Relaxed structures: Pd on BP(110)

The contact is strained to fit the semiconductor's face, in one or more orientations, and the learned potential PET-MAD chose the terminations. DFT then relaxed each cell, with the semiconductor's middle held.

A periodic cell with two interfaces (B35P43Pd36), relaxed in r2SCAN:
114
Lattice="3.2046 4.532 0 -6.4092 4.532 0 2.7012 1.3507 34.3898" pbc="T T T"
B -1.602 2.266 0.801
B 1.602 2.266 0.801
P -3.205 3.399 0.801
P 0 3.399 0.801
B -1.602 6.798 0.801
P -3.205 7.931 0.801
B -3.205 4.532 2.403
B 0 4.532 2.403
B 3.205 4.532 2.403
P -4.807 5.665 2.403
P -1.602 5.665 2.403
P 1.602 5.665 2.403
B -1.602 2.266 4.006
B 1.602 2.266 4.006
P -3.205 3.399 4.006
P 0 3.399 4.006
B -1.602 6.798 4.006
P -3.205 7.931 4.006
B -3.197 4.534 5.618
B -0.006 4.546 5.575
B 3.211 4.53 5.63
P -4.801 5.655 5.604
P -1.605 5.67 5.605
P 1.605 5.661 5.602
P -0.011 3.402 7.143
B -1.603 2.29 7.175
B 1.59 2.289 7.17
B -1.583 6.808 7.208
P -3.198 3.427 7.251
P -3.19 7.937 7.254
B 0.036 4.514 8.695
P 1.497 5.712 8.776
P -1.378 5.809 8.89
P 1.491 1.557 8.957
Pd 3.219 4.391 9.44
Pd -3.263 4.555 9.408
Pd 0.652 3.203 10.32
Pd -1.239 7.034 10.85
Pd 1.501 6.069 11.02
P -3.225 5.777 11.456
Pd -1.343 4.381 11.706
Pd 1.022 0.915 12.059
Pd 2.649 3.29 12.143
P 0.791 7.267 12.875
Pd 0.194 3.127 13.527
Pd -1.343 7.638 13.546
Pd -3.02 5.427 13.669
Pd 1.773 5.374 13.665
Pd 0.98 0.9 15.002
Pd 2.604 3.179 15.006
Pd -0.587 5.407 15.014
Pd -2.168 3.164 15.062
Pd 0.247 3.181 16.398
Pd -2.997 5.479 16.407
Pd -1.431 7.742 16.374
Pd 1.86 5.411 16.477
Pd -2.131 3.253 17.74
Pd 2.588 3.117 17.841
Pd -0.516 5.452 17.842
Pd 4.182 5.459 17.828
Pd -3.051 5.385 19.17
Pd -1.433 7.766 19.177
Pd 0.122 3.091 19.278
Pd 1.969 5.05 19.571
P 0.479 6.69 19.552
Pd -0.876 5.355 20.749
Pd 4.298 5.565 20.75
Pd -3.229 7.297 21.021
Pd 1.65 7.21 21.42
Pd 0.954 3.742 22.018
Pd -3.168 4.734 22.366
P -2.228 8.636 22.475
Pd -0.448 5.661 23.4
Pd 2.633 5.658 23.416
P 1.01 7.422 23.703
P 1.169 2.555 23.918
B -3.691 5.954 24.049
P -2.128 7.068 24.036
B 1.09 8.19 25.535
B 1.103 3.597 25.585
P -0.482 4.738 25.566
P 2.72 4.719 25.57
B -2.068 8.165 25.642
P -0.497 9.328 25.617
P 1.103 7.012 27.137
P 1.1 2.475 27.197
B -3.702 5.901 27.216
B -0.494 5.88 27.162
B 2.705 5.884 27.156
P -2.088 7.017 27.207
B 1.098 3.616 28.785
P -0.498 4.747 28.774
P 2.701 4.749 28.772
B 1.103 8.143 28.763
B -2.099 8.155 28.792
P -0.495 9.282 28.793
P 1.099 2.484 30.384
B -3.708 5.883 30.384
B -0.503 5.883 30.384
B 2.701 5.883 30.384
P -2.106 7.016 30.384
P 1.099 7.016 30.384
B 1.099 3.617 31.986
P -0.503 4.75 31.986
P 2.701 4.75 31.986
B -2.106 8.149 31.986
B 1.099 8.149 31.986
P -0.503 9.282 31.986
P 1.099 2.484 33.589
B -3.708 5.883 33.589
B -0.503 5.883 33.589
B 2.701 5.883 33.589
P -2.106 7.016 33.589
P 1.099 7.016 33.589
